Relaxed structures from a DFT study of CF adsorbed on Si0.5Ge0.5(100)-(2×1), with one H on each dimer atom

They can include metastable forms and reference structures, such as a clean host or a free molecule. Learned potentials proposed many of the starting structures, and made any amorphous part.

A slab (CFGe28H24Si28, net moment 1 μB), relaxed in r2SCAN+rVV10 with the first 32 atoms held:
82
Lattice="11.0667 0 0 0 11.0667 0 0 0 28" pbc="T T F"
H 3.598 0.842 5.015
H 9.121 0.841 5.006
H 4.704 1.916 5.021
H 10.257 1.954 5.036
H 0.807 3.582 5.037
H 6.372 3.599 5.017
H 1.93 4.685 5.029
H 7.483 4.721 5.046
H 9.133 6.326 5.044
H 3.584 6.371 5
H 4.724 7.489 5.036
H 10.237 7.505 5.044
H 0.831 9.102 5.049
H 6.342 9.119 5.042
H 1.928 10.234 5.017
H 7.467 10.225 5.018
Ge 2.767 0 5.959
Ge 8.3 0 5.959
Si 0 2.767 5.959
Ge 5.533 2.767 5.959
Ge 2.767 5.533 5.959
Si 8.3 5.533 5.959
Si 0 8.3 5.959
Si 5.533 8.3 5.959
Si 1.383 1.383 7.343
Ge 6.917 1.383 7.343
Si 4.15 4.15 7.343
Ge 9.683 4.15 7.343
Si 1.383 6.917 7.343
Si 6.917 6.917 7.343
Ge 4.15 9.683 7.343
Ge 9.683 9.683 7.343
Si 2.724 2.807 8.675
Si 0.05 5.512 8.702
Ge 5.533 5.534 8.722
Ge 2.754 8.278 8.742
Si 8.258 8.303 8.688
Si 5.548 11.047 8.713
Ge 11.064 0.046 8.761
Ge 8.333 2.741 8.787
Ge 4.117 1.383 9.985
Ge 9.664 6.898 9.985
Si 1.367 4.128 10.135
Si 6.934 4.163 10.059
Si 1.397 9.703 10.057
Si 9.716 1.4 10.23
Ge 4.163 6.92 10.223
Ge 6.903 9.666 10.167
Ge 5.537 2.774 11.362
Si 8.281 5.542 11.358
Ge 11.056 8.32 11.359
Si 2.77 11.056 11.36
Si 0.038 2.766 11.583
Ge 2.73 5.492 11.616
Si 5.538 8.306 11.643
Ge 8.334 11.061 11.63
Si 1.464 1.293 12.825
Si 6.988 6.835 12.845
Si 4.085 9.777 12.842
Ge 6.828 1.438 12.933
Ge 4.226 4.073 12.943
Ge 9.633 4.239 12.854
Ge 1.288 6.989 12.93
Si 9.768 9.6 12.896
Si 4.995 0.46 14.115
Si 6.064 5.073 14.112
Si 10.526 6.051 14.136
Ge 8.797 7.779 14.12
Ge 2.264 8.884 14.123
Si 0.48 10.596 14.059
Ge 3.261 2.183 14.154
Ge 7.779 3.322 14.16
H 5.351 0.045 15.504
H 5.719 5.485 15.504
H 10.863 5.656 15.535
H 8.372 8.157 15.548
H 2.845 2.543 15.586
H 8.186 2.98 15.603
H 2.647 8.551 15.574
C 10.997 0.025 15.746
H 10.051 10.87 16.235
F 0.773 0.696 16.561

A slab (CFGe28H24Si28, net moment 1 μB), relaxed in r2SCAN+rVV10 with the first 32 atoms held:
82
Lattice="11.0667 0 0 0 11.0667 0 0 0 28" pbc="T T F"
H 3.598 0.842 5.015
H 9.121 0.841 5.006
H 4.704 1.916 5.021
H 10.257 1.954 5.036
H 0.807 3.582 5.037
H 6.372 3.599 5.017
H 1.93 4.685 5.029
H 7.483 4.721 5.046
H 9.133 6.326 5.044
H 3.584 6.371 5
H 4.724 7.489 5.036
H 10.237 7.505 5.044
H 0.831 9.102 5.049
H 6.342 9.119 5.042
H 1.928 10.234 5.017
H 7.467 10.225 5.018
Ge 2.767 0 5.959
Ge 8.3 0 5.959
Si 0 2.767 5.959
Ge 5.533 2.767 5.959
Ge 2.767 5.533 5.959
Si 8.3 5.533 5.959
Si 0 8.3 5.959
Si 5.533 8.3 5.959
Si 1.383 1.383 7.343
Ge 6.917 1.383 7.343
Si 4.15 4.15 7.343
Ge 9.683 4.15 7.343
Si 1.383 6.917 7.343
Si 6.917 6.917 7.343
Ge 4.15 9.683 7.343
Ge 9.683 9.683 7.343
Si 2.724 2.807 8.673
Si 0.05 5.513 8.703
Ge 5.534 5.533 8.721
Ge 2.754 8.278 8.742
Si 8.259 8.303 8.688
Si 5.549 11.046 8.715
Ge 11.063 0.046 8.76
Ge 8.332 2.741 8.787
Ge 4.118 1.385 9.984
Ge 9.665 6.9 9.988
Si 1.367 4.127 10.134
Si 6.934 4.163 10.061
Si 1.395 9.702 10.055
Si 9.715 1.398 10.231
Ge 4.163 6.918 10.221
Ge 6.906 9.665 10.168
Ge 5.535 2.775 11.365
Si 8.279 5.545 11.36
Ge 11.054 8.325 11.364
Si 2.768 11.058 11.354
Si 0.035 2.767 11.581
Ge 2.731 5.488 11.613
Si 5.54 8.302 11.639
Ge 8.337 11.059 11.635
Si 1.46 1.291 12.821
Si 6.988 6.837 12.85
Si 4.089 9.778 12.827
Ge 6.827 1.437 12.933
Ge 4.227 4.075 12.949
Ge 9.631 4.239 12.853
Ge 1.289 6.981 12.926
Si 9.775 9.606 12.911
Si 4.995 0.453 14.113
Ge 3.26 2.175 14.147
Si 6.063 5.076 14.121
Si 10.524 6.051 14.136
Ge 8.797 7.781 14.124
Ge 2.256 8.905 14.118
Si 0.493 10.605 14.069
Ge 7.775 3.323 14.159
H 5.345 0.034 15.501
H 5.723 5.481 15.515
H 10.864 5.653 15.534
H 0.158 11.007 15.469
H 2.83 2.516 15.583
H 8.186 2.979 15.601
H 8.376 8.155 15.553
C 2.801 8.559 15.928
F 3.947 7.873 16.123
H 2.262 8.743 16.853
